Relaxed surfaces of Zr2VReW2O16 (Pm)

Miller indices refer to the conventional cell with roughly a = 9.6 Å, b = 6.0 Å, c = 5.5 Å, beta = 95.0°. A slab's termination, or an adsorbate's site, needn't be the most stable one. Unless it was free, the lattice is the bulk crystal's, which may come from another functional.

A (11-1) slab (64 O, 4 Re, 4 V, 8 W and 8 Zr atoms), relaxed in r2SCAN+rVV10 with the first 40 atoms held:
88
Lattice="8.0626 0 0 -3.1002 10.1865 0 0 0 29.9216" pbc="T T F"
O 4.612 0.893 12.055
O -1.176 5.722 12.394
O 3.437 3.27 12.588
O -2.137 8.347 12.586
O 1.854 1.071 12.861
W -0.981 3.56 12.942
O 4.236 6.181 13.047
W 1.491 8.594 12.974
Re 3.491 1.621 13.119
Zr 2.452 5.188 13.064
Zr -3.066 10.101 13.054
V 5.867 6.727 13.239
O 3.181 9.164 13.164
O 7.289 1.779 13.339
O 0.72 4.083 13.308
O 1.439 6.952 13.627
O 0.392 9.567 13.924
O 5.929 3.969 14.159
O 4.092 1.753 14.753
O -1.657 6.841 14.879
O 2.781 4.71 15.049
O -2.659 9.841 15.042
O 1.012 2.251 15.826
O 3.287 7.08 16.165
O -0.163 4.628 16.359
O 2.326 9.705 16.357
O 6.316 2.429 16.632
W 3.482 4.918 16.713
W -2.109 9.953 16.745
Zr 4.497 1.273 16.825
Zr -1.149 6.546 16.835
O 0.636 7.539 16.818
O 2.681 0.336 16.935
Re -0.109 2.979 16.89
V 2.267 8.085 17.01
O 3.689 3.137 17.11
O 5.183 5.441 17.079
O -2.161 8.31 17.398
O -0.108 0.739 17.696
O 2.328 5.328 17.93
O 4.894 7.24 7.238
O 1.889 2.139 7.386
O -2.524 9.824 8.237
O 4.721 2.724 8.708
O 2.713 4.329 8.685
W 2.887 2.168 8.778
O 1.754 6.916 8.757
O 2.71 9.747 8.755
O 3.311 0.324 8.914
O 7.271 1.829 8.869
W 5.438 7.22 8.85
O -0.88 7.763 8.955
O 0.021 4.676 9.114
Zr 0.868 8.692 9.239
Re 7.388 0.132 9.272
Zr 6.301 3.701 9.367
V 1.609 5.315 9.407
O 5.363 5.504 9.412
O 4.376 8.209 9.898
O 1.928 2.284 10.231
O 7.763 0.295 10.997
O 1.975 5.426 11.115
O 0.994 8.511 11.244
O 6.313 3.316 11.288
O 0.523 3.125 18.517
O 2.81 8.2 18.647
O 4.934 1.104 18.819
O -0.769 6.126 18.812
O 5.393 3.569 19.896
O -0.354 8.402 20.073
O 1.718 0.962 20.31
Zr 0.824 2.737 20.5
O 4.152 5.965 20.471
W -0.156 6.428 20.536
Zr 3.219 7.899 20.515
W 5.459 1.204 20.565
O 0.141 4.585 20.82
O 4.948 8.812 20.764
O 7.143 1.769 20.928
O 2.621 3.724 20.943
V -1.454 9.458 20.923
Re 4.291 4.305 21.021
O 1.564 6.879 21.114
O 2.339 9.706 21.114
O 4.338 1.978 21.634
O -1.386 6.566 21.711
O -1.062 9.526 22.454
O 4.894 4.404 22.591

A (110) slab (48 O, 3 Re, 3 V, 6 W and 6 Zr atoms), relaxed in r2SCAN+rVV10 with the first 29 atoms held:
66
Lattice="5.3876 0 0 0.7481 11.3062 0 0 0 31.7778" pbc="T T F"
W 2.216 5.25 12.545
W 2.604 10.959 12.51
O 4.249 10.456 12.825
O 2.508 3.368 13.723
O 2.573 8.714 13.916
O 1.003 0.051 14.037
V 4.034 2.809 14.073
O 1.467 5.794 14.109
Re 4.251 8.439 14.088
O 3.946 1.33 14.999
O 4.331 6.971 15.006
O 4.851 3.963 15.07
O 5.026 9.601 15.135
Zr 5.336 0.065 15.79
Zr 0.418 5.578 15.878
O 1.467 7.264 16.457
O 1.003 1.637 16.569
O 1.933 4.333 16.657
O 1.906 9.967 16.669
W 1.856 2.835 17.595
W 2.216 8.432 17.63
O 3.942 8.455 17.615
O 4.851 5.599 17.683
O 5.026 11.187 17.669
O 3.501 2.332 17.909
O 2.508 6.551 18.807
O 1.825 0.59 19
Re 3.503 0.315 19.172
V 4.034 5.992 19.157
O 4.816 5.218 7.23
O 4.603 10.706 7.783
Re 4.254 5.256 8.819
O 2.562 5.404 8.784
O 1.259 9.237 9.026
V 5.428 10.546 9.12
O 4.689 3.738 9.619
O 4.949 6.644 9.65
O 5.171 0.842 9.799
O 4.54 9.583 10.294
Zr 0.642 8.226 10.598
Zr 0.363 2.387 10.883
O 1.571 3.992 11.361
O 1.936 1.155 11.541
O 1.829 6.71 11.532
O 1.698 9.733 11.622
O 3.944 5.294 12.533
O 4.791 2.361 12.563
O 5.022 7.992 12.599
O 0.965 3.192 19.121
O 1.613 9.021 19.267
O 3.942 4.542 20.027
O 4.371 10.188 20.074
O 4.154 1.558 20.233
O 4.99 7.043 20.23
Zr 1.207 7.989 20.881
Zr 5.365 3.084 20.996
O 1.73 3.885 21.661
O 2.52 6.694 21.747
O 0.497 1.461 22.055
O 1.093 9.513 22.089
O 4.509 4.246 22.498
W 2.856 5.015 22.452
O 3.464 11.093 22.659
W 1.752 11.148 22.814
O 2.364 5.126 24.065
O 1.407 11.183 24.477

A (111) slab (64 O, 4 Re, 4 V, 8 W and 8 Zr atoms), relaxed in r2SCAN+rVV10 with the first 48 atoms held:
88
Lattice="8.0626 0 0 -3.9626 10.6154 0 0 0 33.3351" pbc="T T F"
O 5.039 6.215 12.911
O 3.437 2.639 13.184
O 1.463 7.937 13.17
O 4.092 0.033 13.629
W 7.082 2.591 13.638
W 5.091 7.835 13.619
O 1.943 5.247 13.714
O -1.282 8.101 14.158
O 0.72 2.7 14.267
Zr 0.534 8.839 14.745
O -2.951 10.237 14.737
O 5.929 2.015 14.786
O -1.176 4.502 14.789
Zr 2.452 3.65 14.881
O 3.992 7.844 14.979
O 2.354 9.789 15.432
O 4.236 4.361 15.574
O 2.781 1.904 15.939
O 0.941 7.243 15.96
Re 3.991 9.993 16.004
V 5.867 4.609 16.098
O -0.274 9.948 16.27
O 1.439 4.492 16.53
O -0.163 0.915 16.802
O -2.137 6.213 16.789
W 1.491 6.111 17.238
O 4.592 8.925 17.247
W 3.482 0.868 17.257
O 6.405 3.524 17.333
O 3.181 6.378 17.776
O 5.183 0.976 17.886
O 2.328 0.291 18.404
O 3.287 2.779 18.407
Zr 4.997 7.115 18.364
O 1.512 8.513 18.356
Zr 6.914 1.927 18.5
O 0.392 6.121 18.598
O -1.246 8.066 19.051
O 0.636 2.638 19.193
O 7.244 0.18 19.557
O 5.403 5.519 19.579
Re 0.391 8.269 19.623
V 2.267 2.886 19.716
O 4.189 8.225 19.889
O 5.902 2.768 20.149
O 2.326 4.49 20.407
O 0.337 9.807 20.421
O 0.992 7.201 20.866
O -0.53 3.028 7.333
O 4.191 7.988 7.903
O 5.137 1.996 8.168
Re 6.603 2.651 8.69
V 4.447 8.196 9.445
O 6.303 4.135 9.608
O 7.486 1.482 9.684
O -2.67 9.647 9.745
O 5.305 6.804 10.181
O 3.042 9.025 10.24
Zr 4.06 10.503 10.981
O 4.652 1.203 11.114
Zr -1.9 5.43 11.289
O 2.587 6.26 11.296
O -0.127 6.027 11.731
O 1.975 0.714 11.77
Re 3.536 1.114 12.385
O 6.297 3.65 12.364
V 1.489 6.349 12.444
O 4.611 9.023 12.41
O 7.313 1.121 12.586
W 3.899 9.706 20.826
O 2.832 1.775 20.896
W 5.865 4.395 20.904
O -0.608 4.894 21.623
O -2.678 10.178 21.758
O 2.634 9.402 21.935
Zr 1.389 5.256 22.02
Zr 3.178 0.162 22.138
O 4.653 4.416 22.106
O 0.02 9.206 23.025
O 1.99 6.706 23.194
O 1.611 3.795 23.283
O 3.29 1.31 23.686
W 1.245 8.213 24.063
W 2.646 2.861 24.54
O 2.435 9.205 24.78
O 3.926 3.826 25.116
O 0.311 7.565 25.329
O 1.67 2.425 25.863

A (11-1) slab (96 O, 6 Re, 6 V, 12 W and 12 Zr atoms), relaxed in r2SCAN+rVV10 with the first 44 atoms held:
132
Lattice="8.0626 0 0 -3.1002 10.1865 0 0 0 37.4637" pbc="T T F"
O 2.781 4.71 15.049
O -2.659 9.841 15.042
O 1.012 2.251 15.826
O 3.287 7.08 16.165
O -0.163 4.628 16.359
O 2.326 9.705 16.357
O 6.316 2.429 16.632
W 3.482 4.918 16.713
W -2.109 9.953 16.745
Zr 4.497 1.273 16.825
Zr -1.149 6.546 16.835
O 0.636 7.539 16.818
O 2.681 0.336 16.935
Re -0.109 2.979 16.89
V 2.267 8.085 17.01
O 3.689 3.137 17.11
O 5.183 5.441 17.079
O -2.161 8.31 17.398
O -0.108 0.739 17.696
O 2.328 5.328 17.93
O 0.492 3.111 18.524
O 2.805 8.199 18.651
O 4.904 1.012 18.813
O -0.819 6.068 18.82
O 5.475 3.609 19.597
O -0.313 8.438 19.936
O 1.826 0.877 20.128
O 4.3 5.986 20.131
O 2.716 3.788 20.403
W 5.454 1.124 20.516
W -0.118 6.276 20.484
Zr 0.897 2.631 20.596
Zr 3.314 7.905 20.606
O 5.099 8.897 20.589
O 7.143 1.694 20.706
Re 4.353 4.337 20.661
O 1.583 6.799 20.85
V -1.334 9.443 20.781
O 0.089 4.495 20.881
O 2.302 9.668 21.169
O 4.354 2.097 21.467
O -1.272 6.686 21.701
O 4.955 4.469 22.295
O -0.795 9.557 22.422
O 4.95 7.225 7.229
O 1.909 2.131 7.439
O -2.45 9.82 8.234
O 4.783 2.683 8.714
O 2.76 4.266 8.749
O 1.812 6.858 8.72
O 2.789 9.708 8.704
O 3.394 0.267 8.816
W 2.961 2.108 8.792
W 5.496 7.189 8.84
O 7.323 1.809 8.889
O -0.821 7.722 8.941
O 0.062 4.625 9.143
Zr 0.942 8.643 9.185
Re 7.447 0.107 9.258
Zr 6.335 3.667 9.435
V 1.645 5.275 9.413
O 5.403 5.476 9.401
O 4.447 8.192 9.89
O 2.069 2.159 10.293
O 7.795 0.273 10.996
O 1.987 5.421 11.121
O 1.074 8.529 11.186
O 6.301 3.312 11.353
O 4.557 0.911 12.004
O -1.218 5.678 12.391
O 3.481 3.336 12.617
O -2.103 8.354 12.616
W 1.506 8.638 12.937
O 1.817 1.167 12.964
W -0.997 3.588 13.027
Zr -3.049 10.121 13.028
Re 3.479 1.672 13.097
Zr 2.451 5.223 13.069
O 4.224 6.227 13.085
V 5.865 6.739 13.244
O 3.178 9.207 13.204
O 0.703 4.099 13.347
O 7.259 1.803 13.363
O 1.424 6.99 13.575
O 0.363 9.576 13.86
O 5.961 3.997 14.28
O 4.124 1.74 14.718
O -1.647 6.837 14.875
O 1.359 2.334 22.582
O 3.649 7.419 22.59
O 1.888 4.972 23.214
O 4.176 9.83 23.59
O 6.286 2.292 23.775
O 0.717 7.356 23.759
O -0.864 5.154 24.041
O 4.597 0.111 24.173
W 4.359 7.66 24.239
W 1.897 2.463 24.281
Re 0.769 5.705 24.267
V 6.209 0.659 24.356
Zr 5.385 4.027 24.423
Zr -0.26 9.251 24.403
O 3.567 3.083 24.492
O -2.006 8.19 24.625
O 4.559 5.888 24.662
O 1.847 0.839 24.984
O 0.78 3.481 25.166
O 3.195 8.117 25.426
O 1.395 5.858 25.902
O 6.695 0.791 26.021
O 0.266 8.732 26.305
O 5.904 3.91 26.37
O -1.483 6.334 27.497
O 3.747 0.817 27.588
O 5.153 8.737 27.624
O 2.745 3.593 27.714
Zr 1.855 5.375 27.829
Zr 7.243 0.459 27.851
O 3.753 6.321 27.907
W 0.89 9.039 28.025
O 0.96 1.288 28.089
W 6.49 3.952 28.109
V 2.611 1.91 28.347
Re 5.263 7.129 28.305
O 1.306 7.224 28.333
O 0.149 4.44 28.428
O 6.44 2.241 28.581
O 2.61 9.55 28.587
O 5.395 4.696 29.205
O -0.373 9.105 29.172
O 2.898 1.983 29.898
O 5.474 7.308 29.966
